Relaxed point defects in VNb4SiSn2 (I4/mcm)

Each is one defect in a periodic cell, named by the atoms that it adds and removes. Nearby atoms may have rearranged, and its site needn't be the most stable one. Unless it was free, the lattice is the bulk crystal's, which may come from another functional.

One interstitial He atom (HeNb8Si2Sn4V2), relaxed in PBEsol with the lattice free:
17
Lattice="0 0 5.0028 5.3298 -5.3298 -7.5042 5.255 5.2551 7.5042" pbc="T T T"
Nb 6.02 -3.211 -2.505
Nb 4.478 -3.109 -0.003
Sn 6.96 -1.752 -0.003
Nb 2.158 -0.784 -0.003
V 5.151 0.057 1.074
Si 10.54 -0.078 1.247
Sn 3.519 -1.715 2.498
He 6.04 -0.832 2.498
Nb 8.419 -0.812 2.498
Nb 2.153 0.783 2.498
Sn 6.922 1.689 2.498
Si 10.54 -0.078 3.749
V 5.151 0.057 3.922
Nb 8.317 0.73 5
Sn 3.447 1.761 4.999
Nb 5.992 3.05 4.999
Nb 4.425 3.055 7.501
